Relaxed structures from a DFT study of gaseous GeCl(OH)2; name: chlorodihydroxogermanium

They can include metastable forms and fragments. An ion may have rearranged or come apart. Learned potentials proposed many of the starting structures.

The neutral form of GeCl(OH)2 (1 Cl, 1 Ge, 2 H and 2 O atoms, doublet), relaxed in ωB97X-D3(BJ):
6
pbc="F F F"
Ge -0.071 -0.518 -0.169
Cl 1.721 0.03 -1.278
O 0.196 -0.262 1.559
H 1.019 -0.65 1.873
O -1.365 0.633 -0.521
H -1.5 0.768 -1.465

The cation of GeCl(OH)2 (1 Cl, 1 Ge, 2 H and 2 O atoms, charge +1, singlet), relaxed in ωB97X-D3(BJ):
6
pbc="F F F"
Ge 0.27 -0.179 0.149
Cl 2.144 -0.856 0.558
O -1.015 -0.803 1.057
H -1.906 -0.477 0.853
O -0.106 0.971 -1.043
H 0.613 1.343 -1.575

The anion of GeCl(OH)2 (1 Cl, 1 Ge, 2 H and 2 O atoms, charge -1, singlet), relaxed in ωB97X-D3(BJ):
6
pbc="F F F"
Ge -0.275 -1.04 -0.285
Cl 1.825 -0.161 -1.101
O 0.041 -0.266 1.38
H 0.942 0.071 1.37
O -1.383 0.291 -0.911
H -1.149 1.106 -0.453
